Relaxed surfaces of ScTiBO5 (Cc)

Miller indices refer to the conventional cell with roughly a = 14.4 Å, b = 4.7 Å, c = 5.6 Å, beta = 120.8°. A slab's termination, or an adsorbate's site, needn't be the most stable one. Unless it was free, the lattice is the bulk crystal's, which may come from another functional.

A (111) slab (8 B, 40 O, 8 Sc and 8 Ti atoms), relaxed in r2SCAN with the first 28 atoms held:
64
Lattice="7.3243 0 0 1.2645 7.4156 0 0 0 26.3805" pbc="T T F"
O 5.263 0.251 11.016
O 2.933 6.325 10.986
O 2.055 3.819 11.527
Ti 7.625 4.492 11.531
Ti 3.855 4.563 11.637
O 5.691 5.499 11.553
B 1.986 6.901 11.809
B 5.697 6.868 11.76
O 0.696 0.852 11.91
Sc 2.571 1.808 11.987
Sc 6.174 1.848 12.045
O 4.37 2.861 11.994
O 1.062 6.141 12.507
O 3.606 0.055 12.688
O 7.068 3.501 12.945
O 3.784 5.104 13.435
O 5.96 0.923 13.978
O 2.231 2.266 14.009
O 1.394 0.098 14.546
O 6.347 5.834 14.52
Ti 4.593 6.506 14.524
Ti 8.148 6.578 14.63
B 1.401 1.467 14.753
B 5.013 1.5 14.802
O 4.988 2.867 14.903
Sc 6.864 3.823 14.979
Sc 3.142 3.862 15.038
O 1.338 4.875 14.986
O 2.639 1.213 7.529
O 5.954 4.134 8.012
O 2.14 5.682 8.023
O 1.377 3.468 8.547
O 5.079 1.755 8.611
Ti 3.218 2.381 8.656
Ti 6.825 2.627 8.739
B 1.379 4.855 8.738
O 5.097 6.234 8.717
O 7.384 0.841 8.756
B 5.053 4.851 8.759
Sc 3.164 7.207 8.815
Sc 6.889 7.24 9.042
O 4.117 4.203 9.56
O 7.841 5.398 9.725
O 2.727 1.367 10.04
O 6.82 3.033 10.511
O 4.093 0.743 15.525
O 0.576 2.075 15.678
O 4.029 5.545 15.984
O 8.023 7.152 16.409
O 6.565 4.294 17.01
O 2.966 3.017 17.074
Ti 3.87 1.198 17.371
O 2.122 0.508 17.548
Ti 0.29 1.215 17.645
O 5.546 2.221 17.712
B 5.661 3.627 17.828
B 1.964 3.548 17.898
Sc 3.84 5.871 17.947
Sc 7.458 6.015 17.938
O 1.96 4.914 18.123
O 5.645 7.061 18.14
O 1.02 2.745 18.448
O 4.914 4.363 18.679
O 7.123 0.106 18.896

A (11-1) slab (6 B, 30 O, 6 Sc and 6 Ti atoms), relaxed in r2SCAN with the first 20 atoms held:
48
Lattice="6.8771 0 0 3.2245 6.5764 0 0 0 27.7264" pbc="T T F"
O 3.376 4.017 11.722
B 1.205 1.983 12.044
B 2.791 5.229 11.985
O 7.588 3.254 12.285
O 5.171 1.407 12.595
O 2.246 1.501 12.795
O 3.224 5.937 13.088
Sc 5.362 6.041 13.325
Sc 3.781 2.804 13.395
O 5.394 4.022 13.841
O 7.369 5.632 13.898
Ti 5.443 0.373 14.227
Ti 7.113 3.753 14.355
O 2.309 3.764 14.638
O 7.076 1.727 14.734
O 4.295 1.556 14.984
O 1.767 0.026 15.316
B 1.181 1.238 15.579
B 2.82 4.568 15.638
O 9.203 5.839 15.88
O 5.819 0.225 9.034
O 4.056 5.426 8.973
O 6.661 5.416 9.038
B 9.555 5.535 9.014
O 8.934 4.294 9.203
Sc 3.926 3.536 9.839
Sc 2.217 0.146 9.882
O 3.716 1.563 10.102
O 5.878 2.993 10.112
Ti 7.152 4.476 10.392
Ti 5.528 1.16 10.615
O 0.716 1.198 11.004
O 8.628 5.725 11.267
O 5.895 5.536 11.397
O 6.715 4.102 16.21
O 3.876 4.101 16.338
O 1.608 1.914 16.725
Sc 3.724 2.081 17.04
Sc 5.298 5.444 17.175
O 3.733 0.065 17.612
O 5.886 1.54 17.66
Ti 7.036 3.171 17.734
Ti 8.75 6.344 17.678
O 8.432 4.446 18.398
O 3.522 5.558 18.493
O 5.888 4.119 18.574
B 2.927 4.27 18.627
O 3.427 3.052 18.756
